Relaxed surfaces of ZnHf6Sc8N15 (R-3m)

Miller indices refer to the conventional cell with roughly a = 3.2 Å, c = 119.4 Å. A slab's termination, or an adsorbate's site, needn't be the most stable one. Unless it was free, the lattice is the bulk crystal's, which may come from another functional.

A (0001) slab (6 Hf, 15 N, 8 Sc and 1 Zn atoms), relaxed in r2SCAN with the first 23 atoms held:
30
Lattice="3.2001 0 0 -1.6 2.7714 0 0 0 52.8205" pbc="T T F"
N 0 1.848 12.544
Hf 1.6 0.924 13.814
N 0 0 15.081
Sc 0 1.848 16.445
N 1.6 0.924 17.708
Sc 0 0 18.978
N 0 1.848 20.338
Hf 1.6 0.924 21.603
N 0 0 22.87
Sc 0 1.848 24.231
N 1.6 0.924 25.499
Sc 0 0 26.766
N 0 1.848 28.127
Hf 1.6 0.924 29.395
N 0 0 30.659
Sc 0 1.848 32.02
N 1.6 0.924 33.29
Sc 0 0 34.552
N 0 1.848 35.916
Hf 1.6 0.924 37.184
N 0 0 38.454
Sc 0 1.848 39.78
N 1.6 0.924 41.11
N 0 0 7.547
Hf 0 1.848 8.314
N 1.6 0.924 9.979
Sc 0 0 11.023
Hf 0 0 42.509
N 0 1.848 43.484
Zn 0 1.848 45.482

A (0001) slab (12 Hf, 30 N, 16 Sc and 2 Zn atoms), relaxed in r2SCAN:
60
Lattice="3.2001 0 0 0 5.5427 0 0 0 54.6436" pbc="T T F"
Zn 0 0.022 7.354
N 0 5.532 9.339
N 1.6 2.781 9.412
Hf 0 1.866 10.257
Hf 1.6 4.599 10.284
N 1.6 0.918 11.783
N 0 3.706 11.775
Sc 0 0.006 12.974
Sc 1.6 2.77 12.981
N 0 1.851 14.37
N 1.6 4.62 14.375
Hf 1.6 0.925 15.641
Hf 0 3.698 15.641
N 0 0.001 16.901
N 1.6 2.773 16.9
Sc 0 1.849 18.264
Sc 1.6 4.621 18.262
N 1.6 0.926 19.533
N 0 3.696 19.534
Sc 0 0.001 20.799
Sc 1.6 2.772 20.799
N 0 1.849 22.16
N 1.6 4.62 22.16
Hf 1.6 0.925 23.427
Hf 0 3.696 23.428
N 0 0 24.694
N 1.6 2.772 24.694
Sc 0 1.848 26.053
Sc 1.6 4.62 26.053
N 1.6 0.924 27.322
N 0 3.695 27.322
Sc 1.6 2.771 28.59
Sc 0 5.542 28.59
N 0 1.847 29.95
N 1.6 4.619 29.949
Hf 1.6 0.923 31.216
Hf 0 3.694 31.216
N 1.6 2.77 32.483
N 0 5.541 32.483
Sc 0 1.847 33.844
Sc 1.6 4.618 33.845
N 1.6 0.922 35.11
N 0 3.694 35.11
Sc 1.6 2.769 36.381
Sc 0 5.542 36.38
N 0 1.846 37.742
N 1.6 4.617 37.744
Hf 1.6 0.922 39.002
Hf 0 3.693 39.003
N 1.6 2.77 40.268
N 0 5.539 40.273
Sc 0 1.842 41.67
Sc 1.6 4.621 41.663
N 1.6 0.93 42.861
N 0 3.685 42.869
Hf 1.6 2.791 44.36
Hf 0 5.524 44.386
N 1.6 4.609 45.231
N 0 1.859 45.305
Zn 0 1.826 47.289
